Relaxed surfaces of Ta6Ni8Be15 (Fm-3m)

Miller indices refer to the conventional cell with roughly a = 10.6 Å. A slab's termination, or an adsorbate's site, needn't be the most stable one. Unless it was free, the lattice is the bulk crystal's, which may come from another functional.

A (100) slab (30 Be, 16 Ni and 12 Ta atoms), relaxed in RPBE with the first 36 atoms held:
58
Lattice="7.6092 0 0 0 7.6092 0 0 0 24.3424" pbc="T T F"
Be 3.805 0 6.172
Be 0 3.805 6.172
Ta 1.482 1.482 6.32
Ta 6.127 1.482 6.32
Be 3.805 3.805 6.343
Ta 1.482 6.127 6.32
Ta 6.127 6.127 6.32
Ni 3.805 1.931 7.447
Ni 1.931 3.805 7.447
Ni 5.679 3.805 7.447
Ni 3.805 5.679 7.447
Be 2.634 0 8.079
Be 4.975 0 8.079
Be 0 2.634 8.079
Be 0 4.975 8.079
Ta 0 0 8.347
Be 1.902 1.902 8.89
Be 5.707 1.902 8.89
Be 1.902 5.707 8.89
Be 5.707 5.707 8.89
Ta 3.805 3.805 9.403
Be 3.805 1.171 9.718
Be 1.171 3.805 9.718
Be 6.438 3.805 9.718
Be 3.805 6.438 9.718
Ni 1.865 0 10.262
Ni 5.744 0 10.262
Ni 0 1.865 10.262
Ni 0 5.744 10.262
Be 0 0 11.581
Be 3.805 0 11.581
Ta 2.265 2.265 11.581
Ta 5.344 2.265 11.581
Be 0 3.805 11.581
Ta 2.265 5.344 11.581
Ta 5.344 5.344 11.581
Ni 1.856 0 12.93
Ni 5.754 0 12.93
Ni 0 1.856 12.93
Ni 0 5.754 12.93
Be 3.805 1.185 13.409
Be 1.185 3.805 13.409
Be 6.424 3.805 13.409
Be 3.805 6.424 13.409
Ta 3.805 3.805 13.732
Be 1.91 1.91 14.287
Be 5.7 1.91 14.287
Be 1.91 5.7 14.287
Be 5.7 5.7 14.287
Ta 0 0 14.676
Be 2.697 0 15.058
Be 4.912 0 15.058
Be 0 2.697 15.058
Be 0 4.912 15.058
Ni 3.805 1.946 15.561
Ni 1.946 3.805 15.561
Ni 5.663 3.805 15.561
Ni 3.805 5.663 15.561

A (100) slab (30 Be, 16 Ni and 12 Ta atoms), relaxed in RPBE with the first 37 atoms held:
58
Lattice="7.6092 0 0 0 7.6092 0 0 0 24.3424" pbc="T T F"
Ni 3.805 1.945 6.29
Ni 1.945 3.805 6.29
Ni 5.664 3.805 6.29
Ni 3.805 5.664 6.29
Be 2.695 0 6.798
Be 4.914 0 6.798
Be 0 2.695 6.798
Be 0 4.914 6.798
Ta 0 0 7.198
Be 1.908 1.908 7.566
Be 5.701 1.908 7.566
Be 1.908 5.701 7.566
Be 5.701 5.701 7.566
Ta 3.805 3.805 8.116
Be 3.805 1.186 8.439
Be 1.186 3.805 8.439
Be 6.423 3.805 8.439
Be 3.805 6.423 8.439
Ni 1.865 0 8.943
Ni 5.744 0 8.943
Ni 0 1.865 8.943
Ni 0 5.744 8.943
Be 0 0 10.262
Be 3.805 0 10.262
Ta 2.265 2.265 10.262
Ta 5.344 2.265 10.262
Be 0 3.805 10.262
Ta 2.265 5.344 10.262
Ta 5.344 5.344 10.262
Ni 1.865 0 11.581
Ni 5.744 0 11.581
Ni 0 1.865 11.581
Ni 0 5.744 11.581
Be 3.805 1.171 12.124
Be 1.171 3.805 12.124
Be 6.438 3.805 12.124
Be 3.805 6.438 12.124
Ta 3.805 3.805 12.46
Be 1.904 1.904 12.938
Be 5.705 1.904 12.938
Be 1.904 5.705 12.938
Be 5.705 5.705 12.938
Ta 0 0 13.493
Be 2.634 0 13.761
Be 4.975 0 13.761
Be 0 2.634 13.761
Be 0 4.975 13.761
Ni 3.805 1.929 14.396
Ni 1.929 3.805 14.396
Ni 5.68 3.805 14.396
Ni 3.805 5.68 14.396
Ta 1.482 1.482 15.52
Ta 6.127 1.482 15.52
Be 3.805 3.805 15.497
Ta 1.482 6.127 15.52
Ta 6.127 6.127 15.52
Be 3.805 0 15.669
Be 0 3.805 15.669

A (100) slab with H added as an adsorbate (30 Be, 1 H, 16 Ni and 12 Ta atoms), relaxed in RPBE with the first 37 atoms held:
59
Lattice="7.6092 0 0 0 7.6092 0 0 0 24.3424" pbc="T T F"
Ni 3.805 1.945 6.29
Ni 1.945 3.805 6.29
Ni 5.664 3.805 6.29
Ni 3.805 5.664 6.29
Be 2.695 0 6.798
Be 4.914 0 6.798
Be 0 2.695 6.798
Be 0 4.914 6.798
Ta 0 0 7.198
Be 1.908 1.908 7.566
Be 5.701 1.908 7.566
Be 1.908 5.701 7.566
Be 5.701 5.701 7.566
Ta 3.805 3.805 8.116
Be 3.805 1.186 8.439
Be 1.186 3.805 8.439
Be 6.423 3.805 8.439
Be 3.805 6.423 8.439
Ni 1.865 0 8.943
Ni 5.744 0 8.943
Ni 0 1.865 8.943
Ni 0 5.744 8.943
Be 0 0 10.262
Be 3.805 0 10.262
Ta 2.265 2.265 10.262
Ta 5.344 2.265 10.262
Be 0 3.805 10.262
Ta 2.265 5.344 10.262
Ta 5.344 5.344 10.262
Ni 1.865 0 11.581
Ni 5.744 0 11.581
Ni 0 1.865 11.581
Ni 0 5.744 11.581
Be 3.805 1.171 12.124
Be 1.171 3.805 12.124
Be 6.438 3.805 12.124
Be 3.805 6.438 12.124
Ta 3.809 3.805 12.463
Be 1.908 1.902 12.935
Be 5.708 1.903 12.945
Be 1.908 5.707 12.935
Be 5.708 5.706 12.945
Ta 0.003 0 13.491
Be 2.634 0 13.751
Be 4.97 0 13.752
Be 0.004 2.634 13.752
Be 0.004 4.975 13.752
Ni 3.805 1.925 14.402
Ni 1.938 3.805 14.392
Ni 5.683 3.805 14.395
Ni 3.805 5.684 14.402
Ta 1.484 1.498 15.507
Ta 6.142 1.481 15.53
Be 3.816 3.805 15.495
Ta 1.484 6.111 15.507
Ta 6.142 6.128 15.53
Be 7.607 3.805 15.647
Be 3.808 0 15.67
H 5.284 0 16.593

A (100) slab with H added as an adsorbate (30 Be, 1 H, 16 Ni and 12 Ta atoms), relaxed in RPBE with the first 36 atoms held:
59
Lattice="7.6092 0 0 0 7.6092 0 0 0 24.3424" pbc="T T F"
Be 3.805 0 6.172
Be 0 3.805 6.172
Ta 1.482 1.482 6.32
Ta 6.127 1.482 6.32
Be 3.805 3.805 6.343
Ta 1.482 6.127 6.32
Ta 6.127 6.127 6.32
Ni 3.805 1.931 7.447
Ni 1.931 3.805 7.447
Ni 5.679 3.805 7.447
Ni 3.805 5.679 7.447
Be 2.634 0 8.079
Be 4.975 0 8.079
Be 0 2.634 8.079
Be 0 4.975 8.079
Ta 0 0 8.347
Be 1.902 1.902 8.89
Be 5.707 1.902 8.89
Be 1.902 5.707 8.89
Be 5.707 5.707 8.89
Ta 3.805 3.805 9.403
Be 3.805 1.171 9.718
Be 1.171 3.805 9.718
Be 6.438 3.805 9.718
Be 3.805 6.438 9.718
Ni 1.865 0 10.262
Ni 5.744 0 10.262
Ni 0 1.865 10.262
Ni 0 5.744 10.262
Be 0 0 11.581
Be 3.805 0 11.581
Ta 2.265 2.265 11.581
Ta 5.344 2.265 11.581
Be 0 3.805 11.581
Ta 2.265 5.344 11.581
Ta 5.344 5.344 11.581
Ni 1.855 0 12.927
Ni 5.754 0 12.927
Ni 0 1.855 12.927
Ni 0 5.754 12.927
Be 3.805 1.182 13.415
Be 1.182 3.805 13.415
Be 6.427 3.805 13.415
Be 3.805 6.427 13.415
Ta 3.805 3.805 13.747
Be 1.901 1.901 14.285
Be 5.708 1.901 14.285
Be 1.901 5.708 14.285
Be 5.708 5.708 14.285
Ta 0 0 14.655
Be 2.705 0 15.057
Be 4.904 0 15.057
Be 0 2.705 15.057
Be 0 4.904 15.057
Ni 3.805 1.939 15.566
Ni 1.939 3.805 15.566
Ni 5.67 3.805 15.566
Ni 3.805 5.67 15.566
H 3.805 3.805 15.974

A (100) slab with N added as an adsorbate (30 Be, 1 N, 16 Ni and 12 Ta atoms), relaxed in RPBE with the first 37 atoms held:
59
Lattice="7.6092 0 0 0 7.6092 0 0 0 24.3424" pbc="T T F"
Ni 3.805 1.945 6.29
Ni 1.945 3.805 6.29
Ni 5.664 3.805 6.29
Ni 3.805 5.664 6.29
Be 2.695 0 6.798
Be 4.914 0 6.798
Be 0 2.695 6.798
Be 0 4.914 6.798
Ta 0 0 7.198
Be 1.908 1.908 7.566
Be 5.701 1.908 7.566
Be 1.908 5.701 7.566
Be 5.701 5.701 7.566
Ta 3.805 3.805 8.116
Be 3.805 1.186 8.439
Be 1.186 3.805 8.439
Be 6.423 3.805 8.439
Be 3.805 6.423 8.439
Ni 1.865 0 8.943
Ni 5.744 0 8.943
Ni 0 1.865 8.943
Ni 0 5.744 8.943
Be 0 0 10.262
Be 3.805 0 10.262
Ta 2.265 2.265 10.262
Ta 5.344 2.265 10.262
Be 0 3.805 10.262
Ta 2.265 5.344 10.262
Ta 5.344 5.344 10.262
Ni 1.865 0 11.581
Ni 5.744 0 11.581
Ni 0 1.865 11.581
Ni 0 5.744 11.581
Be 3.805 1.171 12.124
Be 1.171 3.805 12.124
Be 6.438 3.805 12.124
Be 3.805 6.438 12.124
Ta 3.805 3.805 12.449
Be 1.897 1.897 12.942
Be 5.713 1.897 12.942
Be 1.897 5.713 12.942
Be 5.713 5.713 12.942
Ta 0 0 13.469
Be 2.638 0 13.771
Be 4.971 0 13.771
Be 0 2.638 13.771
Be 0 4.971 13.771
Ni 3.805 1.932 14.366
Ni 1.932 3.805 14.366
Ni 5.678 3.805 14.366
Ni 3.805 5.678 14.366
Ta 1.505 1.505 15.523
Ta 6.104 1.505 15.523
Be 3.805 3.805 15.488
Ta 1.505 6.104 15.523
Ta 6.104 6.104 15.523
Be 3.805 0 15.672
Be 0 3.805 15.672
N 0 0 15.82
